Relaxed surfaces of Pr2Ni3As2P2 (P-4m2)

Miller indices refer to the conventional cell with roughly a = 4.0 Å, c = 9.7 Å. A slab's termination, or an adsorbate's site, needn't be the most stable one. Unless it was free, the lattice is the bulk crystal's, which may come from another functional.

A (111) slab (12 As, 18 Ni, 12 P and 12 Pr atoms), relaxed in RPBE with the first 20 atoms held:
54
Lattice="5.7438 0 0 0 20.3424 0 0 0 23.8251" pbc="T T F"
Ni 2.872 3.058 10.535
Ni 0 13.23 10.535
P 1.436 9.219 10.851
P 4.308 19.39 10.851
Pr 1.436 0.335 11.23
Pr 4.308 10.506 11.23
As 4.308 1.517 11.578
As 1.436 11.688 11.578
Ni 0 7.739 11.913
Ni 2.872 7.739 11.913
Ni 0 17.91 11.913
Ni 2.872 17.91 11.913
As 1.436 3.789 12.247
As 4.308 13.961 12.247
Pr 4.308 4.971 12.595
Pr 1.436 15.142 12.595
P 1.436 6.258 12.974
P 4.308 16.429 12.974
Ni 0 2.247 13.29
Ni 2.872 12.419 13.29
P 4.349 9.986 8.14
P 1.433 20.15 8.156
Pr 4.323 0.992 8.514
As 1.467 2.262 8.645
Pr 1.472 11.239 8.559
As 4.354 12.368 8.69
As 4.286 4.655 9.316
Ni 3.025 8.622 9.404
Ni 5.606 8.628 9.414
As 1.399 14.867 9.396
Ni 0.143 18.779 9.411
Ni 2.721 18.775 9.424
Pr 1.423 5.856 9.877
Pr 4.286 15.952 9.872
P 4.312 6.981 10.246
P 1.408 17.144 10.246
Ni 0.004 3.061 10.401
Ni 0.004 12.416 13.424
P 4.312 8.497 13.579
P 1.408 18.676 13.579
Pr 1.423 9.621 13.948
Pr 4.286 19.867 13.953
As 1.399 0.61 14.429
Ni 5.606 6.849 14.411
Ni 3.025 6.856 14.421
Ni 0.143 17.041 14.414
Ni 2.721 17.045 14.401
As 4.286 10.822 14.509
As 4.354 3.109 15.135
As 1.467 13.215 15.18
Pr 1.472 4.238 15.266
Pr 4.323 14.485 15.311
P 4.349 5.491 15.685
P 1.433 15.67 15.669

A (111) slab (12 As, 18 Ni, 12 P and 12 Pr atoms), relaxed in RPBE with the first 33 atoms held:
54
Lattice="5.7438 0 0 0 20.3424 0 0 0 23.8251" pbc="T T F"
P 4.349 9.986 6.89
P 1.433 20.15 6.906
Pr 4.323 0.992 7.264
Pr 1.472 11.239 7.309
As 1.467 2.262 7.395
As 4.354 12.368 7.44
As 4.286 4.655 8.066
As 1.399 14.867 8.146
Ni 3.025 8.622 8.154
Ni 5.606 8.628 8.164
Ni 0.143 18.779 8.161
Ni 2.721 18.775 8.174
Pr 1.423 5.856 8.627
Pr 4.286 15.952 8.622
P 4.312 6.981 8.996
P 1.408 17.144 8.996
Ni 0.004 3.061 9.151
Ni 2.872 3.058 9.285
Ni 0 13.23 9.285
P 1.436 9.219 9.601
P 4.308 19.39 9.601
Pr 1.436 0.335 9.98
Pr 4.308 10.506 9.98
As 4.308 1.517 10.328
As 1.436 11.688 10.328
Ni 0 7.739 10.663
Ni 2.872 7.739 10.663
Ni 0 17.91 10.663
Ni 2.872 17.91 10.663
As 1.436 3.789 10.997
As 4.308 13.961 10.997
Pr 4.308 4.971 11.345
Pr 1.436 15.142 11.345
P 1.451 6.344 11.772
P 4.317 16.518 11.79
Ni 0.001 2.255 12.152
Ni 0.008 12.43 12.161
Ni 2.862 12.422 12.177
P 4.317 8.518 12.326
P 1.41 18.693 12.325
Pr 1.429 9.631 12.703
Pr 4.291 19.872 12.706
As 1.415 0.612 13.198
Ni 3.049 6.884 13.197
Ni 5.595 6.873 13.175
Ni 0.168 17.068 13.196
Ni 2.703 17.066 13.176
As 4.317 10.825 13.282
As 4.33 3.137 13.92
Pr 1.464 4.273 14.021
As 1.428 13.23 13.97
Pr 4.314 14.51 14.068
P 1.433 15.677 14.442
P 4.356 5.512 14.456

A (111) slab with C added as an adsorbate (12 As, 1 C, 18 Ni, 12 P and 12 Pr atoms), relaxed in RPBE with the first 33 atoms held:
55
Lattice="5.7438 0 0 0 20.3424 0 0 0 23.8251" pbc="T T F"
P 4.349 9.986 6.89
P 1.433 20.15 6.906
Pr 4.323 0.992 7.264
Pr 1.472 11.239 7.309
As 1.467 2.262 7.395
As 4.354 12.368 7.44
As 4.286 4.655 8.066
As 1.399 14.867 8.146
Ni 3.025 8.622 8.154
Ni 5.606 8.628 8.164
Ni 0.143 18.779 8.161
Ni 2.721 18.775 8.174
Pr 1.423 5.856 8.627
Pr 4.286 15.952 8.622
P 4.312 6.981 8.996
P 1.408 17.144 8.996
Ni 0.004 3.061 9.151
Ni 2.872 3.058 9.285
Ni 0 13.23 9.285
P 1.436 9.219 9.601
P 4.308 19.39 9.601
Pr 1.436 0.335 9.98
Pr 4.308 10.506 9.98
As 4.308 1.517 10.328
As 1.436 11.688 10.328
Ni 0 7.739 10.663
Ni 2.872 7.739 10.663
Ni 0 17.91 10.663
Ni 2.872 17.91 10.663
As 1.436 3.789 10.997
As 4.308 13.961 10.997
Pr 4.308 4.971 11.345
Pr 1.436 15.142 11.345
P 4.312 16.473 11.69
P 1.45 6.346 11.777
Ni 5.739 12.434 12.148
Ni 0.01 2.228 12.152
Ni 2.87 12.414 12.183
P 4.314 8.521 12.33
P 1.417 18.707 12.287
Pr 1.428 9.629 12.699
Pr 4.292 19.807 12.823
As 1.416 0.612 13.217
Ni 3.05 6.881 13.2
Ni 5.592 6.874 13.18
As 4.319 10.831 13.293
Ni 0.213 17.129 13.292
Ni 2.621 17.143 13.313
As 4.329 3.128 13.909
As 1.418 13.222 13.932
C 4.293 17.318 13.859
Pr 1.463 4.268 14.016
Pr 4.301 14.668 14.135
P 4.358 5.501 14.456
P 1.419 15.615 14.455

A (111) slab with C added as an adsorbate (12 As, 1 C, 18 Ni, 12 P and 12 Pr atoms), relaxed in RPBE with the first 33 atoms held:
55
Lattice="5.7438 0 0 0 20.3424 0 0 0 23.8251" pbc="T T F"
P 4.349 9.986 6.89
P 1.433 20.15 6.906
Pr 4.323 0.992 7.264
Pr 1.472 11.239 7.309
As 1.467 2.262 7.395
As 4.354 12.368 7.44
As 4.286 4.655 8.066
As 1.399 14.867 8.146
Ni 3.025 8.622 8.154
Ni 5.606 8.628 8.164
Ni 0.143 18.779 8.161
Ni 2.721 18.775 8.174
Pr 1.423 5.856 8.627
Pr 4.286 15.952 8.622
P 4.312 6.981 8.996
P 1.408 17.144 8.996
Ni 0.004 3.061 9.151
Ni 2.872 3.058 9.285
Ni 0 13.23 9.285
P 1.436 9.219 9.601
P 4.308 19.39 9.601
Pr 1.436 0.335 9.98
Pr 4.308 10.506 9.98
As 4.308 1.517 10.328
As 1.436 11.688 10.328
Ni 0 7.739 10.663
Ni 2.872 7.739 10.663
Ni 0 17.91 10.663
Ni 2.872 17.91 10.663
As 1.436 3.789 10.997
As 4.308 13.961 10.997
Pr 4.308 4.971 11.345
Pr 1.436 15.142 11.345
P 1.451 6.333 11.761
P 4.304 16.553 11.798
Ni 5.738 2.258 12.154
Ni 0.015 12.434 12.152
Ni 2.869 12.416 12.158
P 4.315 8.507 12.316
P 1.411 18.746 12.284
Pr 1.43 9.635 12.74
Pr 4.303 19.875 12.706
As 1.434 0.638 13.183
Ni 3.045 6.878 13.194
Ni 5.598 6.868 13.173
Ni 0.213 17.067 13.162
Ni 2.642 17.077 13.161
As 4.317 10.804 13.264
As 4.326 3.136 13.922
Pr 1.461 4.277 14.02
As 1.441 12.693 14.027
Pr 4.35 14.534 14.096
C 1.423 15.958 14.079
P 4.354 5.51 14.457
P 1.471 14.755 15.348

A (111) slab with C added as an adsorbate (12 As, 1 C, 18 Ni, 12 P and 12 Pr atoms), relaxed in RPBE with the first 33 atoms held:
55
Lattice="5.7438 0 0 0 20.3424 0 0 0 23.8251" pbc="T T F"
P 4.349 9.986 6.89
P 1.433 20.15 6.906
Pr 4.323 0.992 7.264
Pr 1.472 11.239 7.309
As 1.467 2.262 7.395
As 4.354 12.368 7.44
As 4.286 4.655 8.066
As 1.399 14.867 8.146
Ni 3.025 8.622 8.154
Ni 5.606 8.628 8.164
Ni 0.143 18.779 8.161
Ni 2.721 18.775 8.174
Pr 1.423 5.856 8.627
Pr 4.286 15.952 8.622
P 4.312 6.981 8.996
P 1.408 17.144 8.996
Ni 0.004 3.061 9.151
Ni 2.872 3.058 9.285
Ni 0 13.23 9.285
P 1.436 9.219 9.601
P 4.308 19.39 9.601
Pr 1.436 0.335 9.98
Pr 4.308 10.506 9.98
As 4.308 1.517 10.328
As 1.436 11.688 10.328
Ni 0 7.739 10.663
Ni 2.872 7.739 10.663
Ni 0 17.91 10.663
Ni 2.872 17.91 10.663
As 1.436 3.789 10.997
As 4.308 13.961 10.997
Pr 4.308 4.971 11.345
Pr 1.436 15.142 11.345
P 1.439 6.34 11.761
P 4.319 16.487 11.765
Ni 5.638 2.396 12.137
Ni 0.011 12.435 12.157
Ni 2.853 12.426 12.181
P 4.317 8.544 12.307
P 1.464 18.618 12.31
Pr 1.429 9.642 12.703
Pr 4.32 19.902 12.685
C 1.67 20.282 12.765
Ni 3.03 6.927 13.168
Ni 5.583 6.911 13.16
Ni 0.167 17.049 13.176
Ni 2.72 17 13.183
As 4.315 10.834 13.28
As 0.879 1.193 13.954
As 4.276 3.232 13.998
As 1.424 13.22 13.976
Pr 1.411 4.308 14.078
Pr 4.317 14.483 14.079
P 4.319 5.602 14.459
P 1.419 15.68 14.463

A (111) slab with CH3 added as an adsorbate (12 As, 1 C, 3 H, 18 Ni, 12 P and 12 Pr atoms), relaxed in RPBE with the first 33 atoms held:
58
Lattice="5.7438 0 0 0 20.3424 0 0 0 23.8251" pbc="T T F"
P 4.349 9.986 6.89
P 1.433 20.15 6.906
Pr 4.323 0.992 7.264
Pr 1.472 11.239 7.309
As 1.467 2.262 7.395
As 4.354 12.368 7.44
As 4.286 4.655 8.066
As 1.399 14.867 8.146
Ni 3.025 8.622 8.154
Ni 5.606 8.628 8.164
Ni 0.143 18.779 8.161
Ni 2.721 18.775 8.174
Pr 1.423 5.856 8.627
Pr 4.286 15.952 8.622
P 4.312 6.981 8.996
P 1.408 17.144 8.996
Ni 0.004 3.061 9.151
Ni 2.872 3.058 9.285
Ni 0 13.23 9.285
P 1.436 9.219 9.601
P 4.308 19.39 9.601
Pr 1.436 0.335 9.98
Pr 4.308 10.506 9.98
As 4.308 1.517 10.328
As 1.436 11.688 10.328
Ni 0 7.739 10.663
Ni 2.872 7.739 10.663
Ni 0 17.91 10.663
Ni 2.872 17.91 10.663
As 1.436 3.789 10.997
As 4.308 13.961 10.997
Pr 4.308 4.971 11.345
Pr 1.436 15.142 11.345
P 4.359 16.461 11.739
P 1.452 6.337 11.77
Ni 5.74 2.237 12.149
Ni 2.871 12.412 12.181
Ni 5.743 12.408 12.156
P 4.315 8.511 12.328
P 1.4 18.674 12.32
Pr 1.429 9.626 12.7
Pr 4.34 19.854 12.803
As 1.501 0.64 13.119
Ni 2.694 17.026 13.08
Ni 3.048 6.876 13.199
Ni 5.596 6.866 13.177
As 4.315 10.814 13.292
Ni 0.013 17.216 13.384
As 4.322 3.125 13.904
As 1.424 13.237 13.94
Pr 1.459 4.259 14.018
Pr 4.316 14.505 14.061
P 1.449 15.664 14.376
P 4.357 5.498 14.453
C 4.977 18.32 14.964
H 3.891 18.516 15.092
H 5.533 19.276 15.088
H 5.25 17.721 15.843

A (111) slab with CH3 added as an adsorbate (12 As, 1 C, 3 H, 18 Ni, 12 P and 12 Pr atoms), relaxed in RPBE with the first 33 atoms held:
58
Lattice="5.7438 0 0 0 20.3424 0 0 0 23.8251" pbc="T T F"
P 4.349 9.986 6.89
P 1.433 20.15 6.906
Pr 4.323 0.992 7.264
Pr 1.472 11.239 7.309
As 1.467 2.262 7.395
As 4.354 12.368 7.44
As 4.286 4.655 8.066
As 1.399 14.867 8.146
Ni 3.025 8.622 8.154
Ni 5.606 8.628 8.164
Ni 0.143 18.779 8.161
Ni 2.721 18.775 8.174
Pr 1.423 5.856 8.627
Pr 4.286 15.952 8.622
P 4.312 6.981 8.996
P 1.408 17.144 8.996
Ni 0.004 3.061 9.151
Ni 2.872 3.058 9.285
Ni 0 13.23 9.285
P 1.436 9.219 9.601
P 4.308 19.39 9.601
Pr 1.436 0.335 9.98
Pr 4.308 10.506 9.98
As 4.308 1.517 10.328
As 1.436 11.688 10.328
Ni 0 7.739 10.663
Ni 2.872 7.739 10.663
Ni 0 17.91 10.663
Ni 2.872 17.91 10.663
As 1.436 3.789 10.997
As 4.308 13.961 10.997
Pr 4.308 4.971 11.345
Pr 1.436 15.142 11.345
P 1.452 6.339 11.749
P 4.315 16.521 11.792
Ni 5.721 2.276 12.189
Ni 0.009 12.436 12.163
Ni 2.862 12.426 12.179
P 4.319 8.535 12.334
P 1.405 18.695 12.325
Pr 1.436 9.639 12.688
Pr 4.28 19.866 12.697
As 1.39 0.608 13.223
Ni 3.047 6.888 13.189
Ni 5.613 6.89 13.168
Ni 0.167 17.069 13.198
Ni 2.699 17.071 13.177
As 4.319 10.833 13.279
Pr 1.506 4.214 13.937
As 1.428 13.229 13.977
As 4.387 3.174 14.111
Pr 4.313 14.514 14.062
P 4.374 5.566 14.444
P 1.432 15.677 14.443
C 4.37 5.799 16.32
H 4.254 6.872 16.525
H 3.543 5.247 16.789
H 5.311 5.446 16.768
